Relaxed structures from a DFT study of these cases:
- tetrakis(dimethylamido)hafnium adsorbed on a full inhibitor layer of butylphosphonic acid (bound by BuPO3H2 → PC4H10O3* + H*; 3.8 per nm²) on bare C54-TiSi2(001)
- the reaction [C4H10O3P]H* + Hf(NMe2)4 → [C4H10O3P]Hf(NMe2)3* + HNMe2 (Hf(NMe2)4 = tetrakis(dimethylamido)hafnium) at a full inhibitor layer of butylphosphonic acid (bound by BuPO3H2 → PC4H10O3* + H*; 3.8 per nm²) on bare C54-TiSi2(001)
- the reaction Hf(NMe2)4 → C8H23HfN4* + H* (by C-H scission; Hf(NMe2)4 = tetrakis(dimethylamido)hafnium) at a full inhibitor layer of butylphosphonic acid (bound by BuPO3H2 → PC4H10O3* + H*; 3.8 per nm²) on bare C54-TiSi2(001)
- the reaction Hf(NMe2)4 → Hf(NMe2)3* + NMe2* (Hf(NMe2)4 = tetrakis(dimethylamido)hafnium) at a full inhibitor layer of butylphosphonic acid (bound by BuPO3H2 → PC4H10O3* + H*; 3.8 per nm²) on bare C54-TiSi2(001)
- tetrakis(dimethylamido)hafnium adsorbed on a full inhibitor layer of butylphosphonic acid (bound by BuPO3H2 → PC4H10O3* + H*; 3.8 per nm²), less one molecule per cell, on bare C54-TiSi2(001)
- the reaction [C4H9O3P]H* + Hf(NMe2)4 → [C4H9O3P]Hf(NMe2)3* + HNMe2 (Hf(NMe2)4 = tetrakis(dimethylamido)hafnium) at a full inhibitor layer of butylphosphonic acid (bound by BuPO3H2 → PC4H10O3* + H*; 3.8 per nm²), less one molecule per cell, on bare C54-TiSi2(001)
- the reaction Hf(NMe2)4 → C8H23HfN4* + H* (by C-H scission; Hf(NMe2)4 = tetrakis(dimethylamido)hafnium) at a full inhibitor layer of butylphosphonic acid (bound by BuPO3H2 → PC4H10O3* + H*; 3.8 per nm²), less one molecule per cell, on bare C54-TiSi2(001)

They can include metastable forms and reference structures, such as a clean host or a free molecule. Learned potentials proposed many of the starting structures, and made any amorphous part.

A slab (C28H79HfN4O15P5Si64Ti32), relaxed in r2SCAN+rVV10 with the first 48 atoms held:
228
Lattice="12.5473 0 0 -1.763 12.492 0 0 0 30" pbc="T T F"
Si 4.962 0.254 6
Ti 2.242 0.781 6
Si 12.07 1.307 6
Si 9.447 1.816 6
Ti 6.727 2.342 6
Si 4.008 2.869 6
Si 1.384 3.377 6
Ti 11.212 3.904 6
Si 8.493 4.43 6
Si 5.869 4.939 6
Ti 3.15 5.465 6
Si 0.43 5.992 6
Si 10.354 6.5 6
Ti 7.634 7.027 6
Si 4.915 7.553 6
Si 2.292 8.062 6
Ti -0.428 8.588 6
Si 9.4 9.115 6
Si 6.776 9.623 6
Ti 4.057 10.15 6
Si 1.338 10.676 6
Si -1.286 11.184 6
Ti 8.542 11.711 6
Si 5.822 12.238 6
Ti 0 0 8.127
Si 9.828 0.527 8.127
Si 7.204 1.035 8.127
Ti 4.485 1.562 8.127
Si 1.765 2.088 8.127
Si 11.689 2.596 8.127
Ti 8.97 3.123 8.127
Si 6.25 3.65 8.127
Si 3.627 4.158 8.127
Ti 0.907 4.684 8.127
Si 10.735 5.211 8.127
Si 8.112 5.719 8.127
Ti 5.392 6.246 8.127
Si 2.673 6.773 8.127
Si 0.049 7.281 8.127
Ti 9.877 7.808 8.127
Si 7.158 8.334 8.127
Si 4.534 8.842 8.127
Ti 1.815 9.369 8.127
Si -0.905 9.896 8.127
Si 9.019 10.404 8.127
Ti 6.299 10.931 8.127
Si 3.58 11.457 8.127
Si 0.956 11.965 8.127
Si 8.168 2.002 10.228
Ti 2.682 3.128 10.235
Si 9.866 4.239 10.224
Si 6.302 7.312 10.25
Ti 3.609 7.785 10.23
Ti 8.065 9.383 10.212
Si 9.924 11.366 10.213
Si 3.579 0.54 10.344
Si 0.913 1.031 10.277
Ti 10.756 1.56 10.324
Si 5.252 2.715 10.25
Si -0.003 3.621 10.261
Si 4.434 5.253 10.309
Si 1.839 5.679 10.321
Ti -0.881 6.259 10.273
Si 8.912 6.835 10.272
Si 0.899 8.262 10.276
Si 10.817 8.859 10.265
Si 5.324 9.917 10.271
Si 2.756 10.35 10.295
Ti 0.064 10.894 10.301
Ti 7.177 4.663 10.42
Si 7.244 11.934 10.351
Ti 4.501 12.482 10.391
Si 6.696 2.216 12.053
Si 11.322 0.011 12.221
H 3.952 12.146 12.154
Si 10.189 3.121 12.262
Si -0.379 4.81 12.297
Si 2.891 1.819 12.355
Si 2.102 4.296 12.425
Ti 9.571 5.628 12.406
Si 6.651 6.223 12.351
Si 4.06 6.553 12.39
Si 11.198 7.61 12.385
Si 8.55 8.132 12.359
Ti 5.833 8.663 12.414
Si 3.151 9.057 12.391
Si 0.588 9.407 12.364
Si 7.754 10.574 12.413
Si -0.481 12.319 12.359
Si 5.387 11.22 12.52
Ti 2.117 11.586 12.485
Ti 0.28 2.265 12.567
Ti 4.741 3.945 12.577
Ti 1.388 6.933 12.588
Ti 10.37 10.113 12.587
Ti 8.851 0.83 12.734
Si 8.002 3.916 13.185
H 4.026 2.137 13.345
H 10.692 6.641 13.632
H 5.602 12.254 13.697
H 8.838 5.221 13.983
O 2.503 11.861 14.313
O 12.094 1.953 14.363
O 9.673 1.142 14.514
O 5.012 4.021 14.512
O 10.464 10.086 14.49
O 1.282 6.844 14.55
O 7.479 3.613 14.756
H 5.312 8.588 14.835
H 5.864 6.27 14.963
H 3.551 5.385 15.117
H 7.068 8.885 15.105
P 10.881 1.715 15.295
H 10.057 3.958 15.286
P 6.1 3.612 15.543
H 7.51 6.338 15.54
H 2.008 0.478 15.576
C 6.096 8.77 15.595
H 3.375 1.59 15.69
P 2.076 6.891 15.838
P 2.321 11.888 15.846
O 3.131 5.73 15.928
C 6.467 6.307 15.877
C 10.532 3.314 16.031
O 2.895 8.194 16.01
P 10.899 10.098 15.961
C 2.912 0.707 16.15
H 2.482 9.126 16.106
O -0.3 9.312 16.098
H 5.839 9.724 16.064
O 5.875 2.32 16.232
H 11.533 3.73 16.201
H 0.517 9.903 16.209
H 5.681 0.765 16.364
H 9.581 8.163 16.411
O 1.912 10.529 16.377
H 10.176 12.465 16.424
O 11.24 0.803 16.467
O -1.486 11.485 16.517
O 3.679 12.287 16.506
C 6.108 7.606 16.583
C 6.217 5.016 16.662
H 8.739 9.674 16.746
H 0.912 2.208 16.947
C 9.692 9.148 16.879
H 0.447 5.707 17.032
H 5.12 7.511 17.04
H 8.726 2.972 17.174
H 5.26 5.061 17.194
C 1.026 6.612 17.245
C 9.755 3.307 17.343
H 0.324 7.45 17.266
H 8.702 0.565 17.393
H 2.347 3.128 17.367
H 6.993 4.816 17.405
H 9.231 5.403 17.374
H 6.815 7.815 17.392
H 7.269 11.33 17.537
C 2.552 1 17.603
C 1.723 2.281 17.68
H 5.607 11.928 17.674
C 6.647 12.15 17.936
H 1.977 0.162 18.007
H 10.21 2.582 18.023
C 9.763 4.681 18.007
H 10.799 5.04 18.062
H 4.095 9.388 18.062
H 3.46 1.098 18.21
C 10.04 9.041 18.365
H 10.882 8.351 18.493
H 2.375 5.561 18.564
C 1.789 6.486 18.566
H 2.503 7.311 18.662
H 10.383 10.016 18.728
H 6.592 2.359 18.78
H 8.523 7.598 18.863
H 5.62 9.586 18.942
H 4.881 2.707 19.02
H 2.049 10.373 18.961
C 1.135 2.538 19.059
H 0.532 3.45 19.075
H 8.026 9.269 19.072
C 4.541 9.451 19.065
C 8.865 8.578 19.217
H 10.387 0.868 19.354
H 0.489 1.71 19.364
H 8.121 4.33 19.386
C 9.166 4.648 19.407
H 8.805 11.61 19.418
N 6.802 12.28 19.373
C 5.829 2.508 19.547
H 0.073 5.74 19.635
H 4.39 8.474 19.556
H 1.919 2.645 19.813
C 0.851 6.5 19.769
H 0.335 7.466 19.805
N 3.97 10.534 19.834
C 8.18 12.445 19.772
H 9.21 5.624 19.892
C 2.533 10.407 19.949
H 9.706 3.936 20.036
H 6.078 3.421 20.114
N 5.735 1.355 20.411
Hf 5.081 12.126 20.442
H 2.251 9.489 20.49
H 2.11 11.255 20.496
C 9.215 8.503 20.696
H 10.052 7.822 20.868
H 8.261 12.49 20.86
H 3.706 1.621 20.97
H 2.08 5.277 21.067
C 1.592 6.254 21.075
H 9.505 9.486 21.074
H 2.366 7.01 21.231
H 8.369 8.153 21.29
C 4.708 1.527 21.417
H 0.917 6.285 21.93
H 4.879 2.43 22.025
H 4.685 0.673 22.103
N 5.569 11.794 22.386
H 8.027 1.286 22.469
H 4.938 9.818 22.643
C 7.926 0.405 23.114
C 5.4 10.624 23.216
H 8.929 0.156 23.492
H 6.362 10.258 23.605
H 7.314 0.703 23.979
H 4.76 10.832 24.088

A slab (C28H79HfN4O15P5Si64Ti32), relaxed in r2SCAN+rVV10 with the first 48 atoms held:
228
Lattice="12.5473 0 0 -1.763 12.492 0 0 0 30" pbc="T T F"
Si 4.962 0.254 6
Ti 2.242 0.781 6
Si 12.07 1.307 6
Si 9.447 1.816 6
Ti 6.727 2.342 6
Si 4.008 2.869 6
Si 1.384 3.377 6
Ti 11.212 3.904 6
Si 8.493 4.43 6
Si 5.869 4.939 6
Ti 3.15 5.465 6
Si 0.43 5.992 6
Si 10.354 6.5 6
Ti 7.634 7.027 6
Si 4.915 7.553 6
Si 2.292 8.062 6
Ti -0.428 8.588 6
Si 9.4 9.115 6
Si 6.776 9.623 6
Ti 4.057 10.15 6
Si 1.338 10.676 6
Si -1.286 11.184 6
Ti 8.542 11.711 6
Si 5.822 12.238 6
Ti 0 0 8.127
Si 9.828 0.527 8.127
Si 7.204 1.035 8.127
Ti 4.485 1.562 8.127
Si 1.765 2.088 8.127
Si 11.689 2.596 8.127
Ti 8.97 3.123 8.127
Si 6.25 3.65 8.127
Si 3.627 4.158 8.127
Ti 0.907 4.684 8.127
Si 10.735 5.211 8.127
Si 8.112 5.719 8.127
Ti 5.392 6.246 8.127
Si 2.673 6.773 8.127
Si 0.049 7.281 8.127
Ti 9.877 7.808 8.127
Si 7.158 8.334 8.127
Si 4.534 8.842 8.127
Ti 1.815 9.369 8.127
Si -0.905 9.896 8.127
Si 9.019 10.404 8.127
Ti 6.299 10.931 8.127
Si 3.58 11.457 8.127
Si 0.956 11.965 8.127
Si 8.165 2.019 10.204
Si 5.24 2.687 10.212
Ti 2.703 3.132 10.232
Si 9.872 4.211 10.249
Si 6.311 7.299 10.244
Ti 3.611 7.804 10.242
Ti 8.071 9.37 10.216
Si 5.332 9.913 10.237
Ti 6.276 0.002 10.342
Si 3.61 0.472 10.264
Ti 10.722 1.542 10.33
Si 0.067 3.527 10.348
Si 4.45 5.245 10.277
Si 1.785 5.744 10.277
Ti -0.882 6.259 10.283
Si 8.916 6.815 10.297
Si 0.909 8.28 10.257
Si 10.812 8.848 10.267
Si 2.729 10.397 10.268
Ti 0.025 10.946 10.344
Si 9.901 11.425 10.306
Si 7.252 11.909 10.325
Si 0.856 1.125 10.378
Ti 7.157 4.653 10.438
Si 6.639 2.194 11.993
H 3.903 12.204 12.117
Si 3.044 1.687 12.218
Si 10.263 3.084 12.304
Si 2.106 4.493 12.3
Si -0.348 4.793 12.311
Si 4.066 6.469 12.339
Si 3.152 9.18 12.315
Si 0.589 9.434 12.303
Si 11.247 0.047 12.428
Ti 9.565 5.568 12.438
Si 6.638 6.222 12.363
Si 11.154 7.583 12.409
Si 8.56 8.157 12.413
Ti 5.835 8.661 12.36
Si 7.76 10.55 12.433
Si 5.343 11.185 12.392
Ti 4.73 3.908 12.485
Ti 1.398 6.996 12.545
Ti 10.406 10.088 12.483
Ti 2.147 11.596 12.519
Si -0.46 12.483 12.492
Ti 8.716 0.838 12.585
H 4.176 2.064 13.229
Si 8.038 3.776 13.151
H 5.58 12.263 13.504
H 10.65 6.6 13.656
H 8.847 5.054 14.007
H 12.037 1.763 14.182
O 9.148 1.049 14.519
O 4.928 4.039 14.494
O 2.311 11.637 14.51
H 0.706 2.958 14.578
O 1.407 7.027 14.64
O 10.713 10.254 14.594
Ti 10.711 12.302 14.606
O 7.385 3.486 14.704
H 2.678 1.79 14.958
C 0.055 2.22 15.054
H 3.614 4.791 15.124
H 0.499 8.515 15.133
O 3.963 9.811 15.216
P 6.002 3.458 15.447
H 5.943 6.301 15.376
H 3.743 8.506 15.445
H 11.821 2.715 15.633
O 2.814 5.107 15.638
O 3.737 7.437 15.627
O 0.327 9.346 15.64
P 3.301 11.121 15.557
P 2.438 6.618 15.695
O 4.453 12.196 15.696
H 5.962 0.717 15.752
N 0.806 1.216 15.796
H 7.618 5.953 15.758
H 5.961 11.627 15.824
P 9.428 0.403 15.855
C 2.238 1.504 15.919
H 5.934 8.723 15.912
P -1.138 9.835 15.915
O 10.927 0.085 16.043
O 5.671 2.103 15.992
H 7.67 8.541 15.969
O 6.939 11.513 15.98
H 10.684 7.605 16.068
C 6.615 6.026 16.195
H 2.753 0.613 16.273
H 8.022 2.077 16.585
H 2.429 2.319 16.628
C 6.765 8.499 16.581
C 10.546 8.492 16.701
H 9.479 8.72 16.698
C 6.199 4.668 16.751
O -1.04 11.088 16.752
C 8.812 1.534 17.106
H 0.689 3.537 17.158
C 6.586 7.138 17.228
H 1.705 10.464 17.247
C 2.655 11 17.238
H 9.617 2.246 17.316
H 11.601 4.207 17.293
H 5.236 4.736 17.271
C 1.715 6.849 17.317
H 1.369 7.886 17.298
H 6.808 9.301 17.315
H 0.827 6.215 17.404
H 6.926 4.285 17.474
H 8.589 10.585 17.5
H 2.465 12.013 17.608
H 3.893 9.288 17.674
Hf 12.481 0.449 17.834
C -0.163 3.643 17.831
H 5.626 7.115 17.756
H 7.356 6.961 17.99
H 4.686 10.809 17.955
H 7.607 0.078 18.138
H 3.176 4.6 18.064
H 10.614 6.151 18.084
H -0.408 8.171 18.133
C 11.051 8.255 18.128
C 3.729 10.289 18.082
H 3.635 7.133 18.241
N 11.901 2.373 18.328
C 8.249 0.928 18.39
C 2.683 6.659 18.495
H 6.567 2.241 18.581
C 8.584 10.701 18.581
H 0.156 4.282 18.667
H 10.814 9.129 18.74
C 10.454 7.002 18.755
H 9.369 7.124 18.839
C 2.933 5.22 18.931
H 7.543 10.908 18.877
H 9.063 0.535 19.003
H 8.841 9.731 19.039
N 9.493 11.742 18.997
N 1.535 0.431 19.096
H 1.941 2.486 19.121
C 7.423 1.93 19.189
H 3.38 1.462 19.257
H 10.259 3.346 19.25
H 2.01 4.808 19.347
H 8.019 2.83 19.38
H 2.291 7.22 19.351
H -0.348 10.842 19.364
C 2.319 1.556 19.547
C 11.068 2.636 19.489
H 1.279 11.51 19.525
H 4.985 5.507 19.583
C 3.445 10.168 19.572
H 2.521 9.599 19.73
C 0.222 11.701 19.724
H 10.606 1.726 19.868
H 4.814 8.511 19.887
C 4.038 5.125 19.974
H -0.412 6.547 20.045
H 3.267 11.159 20.002
C 11.055 6.705 20.121
H 5.517 10.097 20.199
H 6.331 0.453 20.334
H 11.653 3.09 20.305
H 4.199 4.09 20.284
C 4.605 9.501 20.3
C 9.543 11.796 20.445
C 6.939 1.344 20.507
H 2.297 1.652 20.645
H 10.62 5.807 20.564
H 12.022 0.052 20.79
H 10.891 7.535 20.812
H 0.106 11.747 20.82
H 3.791 5.708 20.865
H 9.834 10.822 20.872
H 8.557 12.045 20.875
H 7.781 1.05 21.14
H 6.332 2.057 21.068
H 4.398 9.385 21.365

A slab (C28H79HfN4O15P5Si64Ti32), relaxed in r2SCAN+rVV10 with the first 48 atoms held:
228
Lattice="12.5473 0 0 -1.763 12.492 0 0 0 30" pbc="T T F"
Si 4.962 0.254 6
Ti 2.242 0.781 6
Si 12.07 1.307 6
Si 9.447 1.816 6
Ti 6.727 2.342 6
Si 4.008 2.869 6
Si 1.384 3.377 6
Ti 11.212 3.904 6
Si 8.493 4.43 6
Si 5.869 4.939 6
Ti 3.15 5.465 6
Si 0.43 5.992 6
Si 10.354 6.5 6
Ti 7.634 7.027 6
Si 4.915 7.553 6
Si 2.292 8.062 6
Ti -0.428 8.588 6
Si 9.4 9.115 6
Si 6.776 9.623 6
Ti 4.057 10.15 6
Si 1.338 10.676 6
Si -1.286 11.184 6
Ti 8.542 11.711 6
Si 5.822 12.238 6
Ti 0 0 8.127
Si 9.828 0.527 8.127
Si 7.204 1.035 8.127
Ti 4.485 1.562 8.127
Si 1.765 2.088 8.127
Si 11.689 2.596 8.127
Ti 8.97 3.123 8.127
Si 6.25 3.65 8.127
Si 3.627 4.158 8.127
Ti 0.907 4.684 8.127
Si 10.735 5.211 8.127
Si 8.112 5.719 8.127
Ti 5.392 6.246 8.127
Si 2.673 6.773 8.127
Si 0.049 7.281 8.127
Ti 9.877 7.808 8.127
Si 7.158 8.334 8.127
Si 4.534 8.842 8.127
Ti 1.815 9.369 8.127
Si -0.905 9.896 8.127
Si 9.019 10.404 8.127
Ti 6.299 10.931 8.127
Si 3.58 11.457 8.127
Si 0.956 11.965 8.127
Ti 2.696 3.142 10.249
Si -0.01 3.626 10.249
Si 9.893 4.216 10.244
Ti 3.614 7.787 10.22
Ti 8.093 9.355 10.205
Si 5.326 9.904 10.249
Si 3.591 0.521 10.34
Si 0.918 1.033 10.271
Si 8.15 2.063 10.253
Si 5.287 2.715 10.259
Ti 7.178 4.681 10.323
Si 4.438 5.257 10.324
Si 1.841 5.703 10.295
Ti -0.882 6.259 10.273
Si 8.926 6.798 10.301
Si 6.334 7.295 10.253
Si 0.898 8.27 10.265
Si 10.817 8.865 10.261
Si 2.75 10.352 10.298
Ti 0.054 10.906 10.308
Si 9.907 11.397 10.273
Si 7.269 11.897 10.287
Ti 10.772 1.531 10.376
Ti 4.508 12.477 10.405
Si 6.735 2.327 12.123
H 3.923 12.12 12.169
Si 2.936 1.771 12.325
Si 10.019 3.061 12.298
Si -0.438 4.789 12.277
Si 0.575 9.428 12.341
Si 2.101 4.397 12.379
Si 6.516 6.155 12.408
Si 4.015 6.605 12.426
Si 11.123 7.595 12.367
Si 8.523 8.141 12.402
Ti 5.828 8.643 12.399
Si 3.134 9.033 12.381
Si 7.778 10.553 12.389
Si 5.367 11.133 12.448
Si -0.556 12.329 12.356
Si 11.217 0.04 12.468
Ti 8.679 0.716 12.456
Ti 0.363 2.327 12.518
Ti 9.536 5.563 12.47
Ti 1.35 6.962 12.548
Ti 2.134 11.579 12.519
Ti 4.808 3.942 12.572
Ti 10.393 10.096 12.577
H 4.118 2.097 13.266
Si 7.575 4.311 13.297
H 7.58 1.661 13.505
H 10.685 6.58 13.624
H 5.709 12.219 13.586
O 10.488 0.526 14.093
H 8.798 5.23 14.102
O -0.178 2.193 14.406
O 2.504 11.906 14.411
O 1.078 6.935 14.529
O 10.629 10.051 14.543
O 4.733 3.929 14.677
O 7.257 3.746 14.93
H 4.98 8.632 14.87
H 5.521 6.366 15.045
P 11.263 1.429 15.148
H 9.926 3.4 15.091
H 3.224 5.522 15.114
H 6.705 9.051 15.132
H 1.714 0.624 15.328
H 3.106 1.68 15.422
H 10.017 7.451 15.548
P 5.884 3.786 15.647
H 7.181 6.432 15.579
C 5.745 8.866 15.627
H 9.1 2.054 15.835
C 10.059 2.583 15.805
P 1.848 7.075 15.816
H 8.509 8.288 15.836
P 1.965 11.964 15.849
H 5.23 12.003 15.792
C 2.591 0.857 15.937
O 2.987 5.992 15.936
C 6.147 6.421 15.942
O 2.571 8.432 16.004
P 10.305 9.75 15.992
H 7.082 12.16 16.014
H 2.039 9.315 16.053
H 5.425 9.802 16.087
H 5.543 1.637 16.184
C 9.524 8.161 16.22
O 11.801 0.577 16.268
O 1.333 10.64 16.256
H 9.63 11.799 16.443
C 6.079 12.184 16.445
H -0.095 10.184 16.53
O 5.778 2.509 16.558
H 0.824 2.809 16.628
C 5.82 7.728 16.638
O 9.32 10.777 16.587
C 5.911 5.161 16.78
O -0.93 9.692 16.838
O 3.154 12.324 16.795
H 0.24 5.869 17.043
H 2.409 3.412 17.057
H 11.242 3.824 17.12
H 4.854 7.64 17.142
C 10.401 3.125 17.19
H 8.921 4.672 17.176
C 0.782 6.806 17.213
H 0.05 7.621 17.18
C 2.172 1.293 17.338
H 4.937 5.201 17.276
C 1.621 2.714 17.369
H 6.566 7.944 17.411
H 6.681 5.006 17.539
H 1.418 0.599 17.722
H 8.806 6.774 17.672
C 9.501 7.621 17.657
N 5.869 12.402 17.679
H 10.735 2.311 17.838
H 8.345 3.144 17.805
C 9.204 3.828 17.815
H 10.483 7.207 17.905
H 9.727 0.123 17.979
H 3.02 1.229 18.026
H 5.94 9.982 18.333
H 8.198 9.152 18.434
C 8.786 0.183 18.529
H 2.13 5.899 18.637
C 1.514 6.8 18.556
H 2.201 7.652 18.607
H 4.602 2.746 18.73
C 9.096 8.611 18.745
C 1.108 3.085 18.754
H 0.66 4.08 18.77
H 1.912 9.932 18.805
Hf 3.718 12.27 18.822
H 9.875 9.369 18.857
H 8.664 1.179 18.959
H 0.298 10.605 19.027
H 0.344 2.375 19.083
C 9.477 4.296 19.235
H 10.303 5.011 19.261
H 6.022 3.548 19.415
H 5.213 8.747 19.368
C 5.619 9.771 19.352
H 7.03 11.964 19.357
H 1.913 3.067 19.494
C 1.301 10.547 19.473
C 5.259 2.775 19.601
H -0.032 7.806 19.65
H 8.607 4.784 19.68
H -0.18 6.058 19.656
C 0.545 6.877 19.729
N 1.895 11.854 19.661
N 4.644 10.731 19.811
N 5.861 1.483 19.853
H 9.753 3.454 19.877
H 8.016 7.215 20.011
H 6.514 9.76 19.994
C 8.854 7.916 20.078
H 1.841 0.316 20.178
H 9.734 7.347 20.39
H 1.207 10.012 20.433
H 4.663 3.11 20.464
C 2.86 0.155 20.564
H 3.315 1.132 20.729
H 8.625 8.633 20.868
H 7.47 2.257 20.988
C 6.658 1.518 21.065
C 1.257 6.815 21.072
H 1.802 5.873 21.179
H 1.98 7.629 21.165
H 3.803 9.377 21.208
C 4.234 10.389 21.162
H 7.107 0.544 21.264
H 3.488 11.09 21.537
H 0.99 12.153 21.544
H 5.095 10.401 21.848
H 6.048 1.798 21.938
H 0.555 6.893 21.903

A slab (C28H79HfN4O15P5Si64Ti32), relaxed in r2SCAN+rVV10 with the first 48 atoms held:
228
Lattice="12.5473 0 0 -1.763 12.492 0 0 0 30" pbc="T T F"
Si 4.962 0.254 6
Ti 2.242 0.781 6
Si 12.07 1.307 6
Si 9.447 1.816 6
Ti 6.727 2.342 6
Si 4.008 2.869 6
Si 1.384 3.377 6
Ti 11.212 3.904 6
Si 8.493 4.43 6
Si 5.869 4.939 6
Ti 3.15 5.465 6
Si 0.43 5.992 6
Si 10.354 6.5 6
Ti 7.634 7.027 6
Si 4.915 7.553 6
Si 2.292 8.062 6
Ti -0.428 8.588 6
Si 9.4 9.115 6
Si 6.776 9.623 6
Ti 4.057 10.15 6
Si 1.338 10.676 6
Si -1.286 11.184 6
Ti 8.542 11.711 6
Si 5.822 12.238 6
Ti 0 0 8.127
Si 9.828 0.527 8.127
Si 7.204 1.035 8.127
Ti 4.485 1.562 8.127
Si 1.765 2.088 8.127
Si 11.689 2.596 8.127
Ti 8.97 3.123 8.127
Si 6.25 3.65 8.127
Si 3.627 4.158 8.127
Ti 0.907 4.684 8.127
Si 10.735 5.211 8.127
Si 8.112 5.719 8.127
Ti 5.392 6.246 8.127
Si 2.673 6.773 8.127
Si 0.049 7.281 8.127
Ti 9.877 7.808 8.127
Si 7.158 8.334 8.127
Si 4.534 8.842 8.127
Ti 1.815 9.369 8.127
Si -0.905 9.896 8.127
Si 9.019 10.404 8.127
Ti 6.299 10.931 8.127
Si 3.58 11.457 8.127
Si 0.956 11.965 8.127
Si 8.179 2.057 10.236
Ti 2.701 3.135 10.239
Si 9.869 4.223 10.215
Ti 3.612 7.787 10.23
Ti 8.081 9.37 10.206
Si 3.592 0.514 10.341
Si 0.928 1.03 10.275
Si 5.284 2.708 10.256
Si -0.003 3.621 10.254
Si 4.444 5.253 10.319
Si 1.84 5.693 10.308
Ti 11.66 6.254 10.274
Si 8.906 6.824 10.296
Si 6.324 7.295 10.26
Si 0.891 8.268 10.272
Si 10.81 8.867 10.257
Si 5.32 9.926 10.257
Si 2.743 10.351 10.313
Ti 0.05 10.906 10.314
Si 9.91 11.392 10.264
Si 7.276 11.904 10.283
Ti 10.779 1.523 10.362
Ti 7.178 4.685 10.357
Ti 4.505 12.47 10.388
Si 6.732 2.301 12.081
H 3.923 12.134 12.172
Si 2.929 1.771 12.319
Si 10.194 3.067 12.255
Si -0.372 4.82 12.289
Si 11.257 0.042 12.448
Ti 8.723 0.741 12.447
Si 2.126 4.356 12.391
Ti 9.561 5.578 12.418
Si 4.012 6.587 12.423
Si 11.136 7.605 12.361
Si 8.484 8.162 12.406
Ti 5.794 8.669 12.38
Si 3.116 9.019 12.411
Si 0.577 9.423 12.352
Si 7.754 10.573 12.388
Si -0.547 12.331 12.368
Ti 0.361 2.328 12.531
Si 6.546 6.22 12.451
Si 5.363 11.195 12.505
Ti 2.121 11.589 12.53
Ti 4.771 3.938 12.559
Ti 1.351 6.945 12.567
Ti 10.366 10.093 12.571
Si 7.602 4.34 13.219
H 4.096 2.091 13.27
H 9.135 2.388 13.275
H 10.665 6.59 13.606
H 5.653 12.323 13.647
H 8.897 5.107 14.027
O 10.494 0.482 14.065
O -0.192 2.15 14.417
O 2.416 11.963 14.442
O 1.093 6.822 14.537
O 10.6 10.017 14.536
O 4.795 3.874 14.628
O 7.318 3.763 14.846
H 3.244 5.272 15.047
H 9.926 3.364 15.147
P 11.251 1.371 15.15
H 5.468 6.288 15.238
H 5.066 8.564 15.253
H 1.546 0.16 15.539
H 3.095 2.095 15.508
H 9.934 7.37 15.472
P 5.957 3.668 15.57
H 5.695 1.507 15.737
H 9.088 1.993 15.84
C 10.051 2.518 15.827
H 7.123 6.366 15.789
P 1.865 6.801 15.833
H 8.453 8.249 15.772
O 2.932 5.646 15.893
H 6.603 9.139 15.94
O 1.36 10.199 15.922
P 1.897 11.628 15.852
H 5.212 11.64 15.855
H 2.131 9.008 15.991
P 10.315 9.639 15.974
C 6.089 6.266 16.139
O 2.645 8.101 16.116
H 7.037 11.997 16.077
C 9.463 8.082 16.157
C 5.616 8.737 16.187
C 2.327 0.246 16.3
O 11.77 0.508 16.264
O 5.925 2.267 16.299
H 0.891 2.732 16.413
H -0.026 9.837 16.362
C 2.776 1.695 16.476
H 9.67 11.694 16.473
C 6.032 11.935 16.503
H 5.059 9.504 16.724
O 9.405 10.68 16.661
C 5.911 4.911 16.838
O -0.895 9.47 16.761
O 3.065 11.844 16.847
H 0.255 5.532 16.994
C 5.692 7.451 17
H 3.658 1.703 17.123
C 1.745 2.643 17.087
H 2.207 3.634 17.129
C 10.388 3.012 17.232
H 11.246 3.693 17.195
H 8.935 4.586 17.228
C 0.775 6.474 17.201
H 0.029 7.278 17.179
H 0.145 12.343 17.231
H 4.928 4.853 17.315
H 4.709 7.254 17.437
H 6.676 4.725 17.594
H 8.718 6.676 17.58
C 9.427 7.511 17.583
N 5.795 12.181 17.727
H 8.325 3.049 17.8
H 10.403 7.075 17.821
H 6.393 7.561 17.834
H 10.693 2.173 17.863
C 9.191 3.722 17.85
H 9.63 0.045 18.039
H 8.14 9.038 18.393
H 0.72 1.306 18.46
C 1.285 2.24 18.48
H 1.59 9.912 18.495
C 8.675 0.106 18.567
H 4.774 2.515 18.602
H 2.194 5.607 18.582
C 1.484 6.441 18.556
H 2.069 7.358 18.684
C 9.033 8.483 18.692
H 6.097 9.914 18.656
H 9.819 9.233 18.819
Hf 3.63 11.989 18.849
H 8.49 1.128 18.9
H 0.633 3.004 18.915
H 0.042 10.62 18.962
H 2.137 2.107 19.151
C 9.429 4.15 19.289
C 1.075 10.449 19.299
H 6.168 3.229 19.424
H 10.249 4.87 19.354
C 5.332 2.521 19.54
H 6.943 11.97 19.458
H -0.083 5.388 19.58
H 5.444 8.602 19.642
C 5.677 9.677 19.632
N 1.758 11.686 19.628
H 8.546 4.621 19.726
C 0.498 6.309 19.71
H -0.218 7.138 19.662
N 5.804 1.199 19.883
H 9.693 3.291 19.912
H 7.946 7.071 19.931
N 4.501 10.468 19.917
C 8.788 7.765 20.011
H 1.025 9.774 20.171
H 4.67 2.929 20.321
H 9.664 7.185 20.314
H 6.464 9.833 20.389
H 1.798 0.091 20.463
C 1.082 12.359 20.712
H 8.561 8.469 20.813
H 3.348 0.805 20.955
C 6.521 1.225 21.143
H 7.391 1.9 21.097
H 1.899 5.467 21.133
C 1.19 6.297 21.064
H 1.748 7.223 21.223
H 3.676 8.967 21.165
C 3.951 10.033 21.191
H 6.879 0.229 21.407
H 3.066 10.609 21.458
H 1.062 11.738 21.624
H 0.474 6.193 21.881
H 5.879 1.587 21.961
H 4.691 10.148 21.999
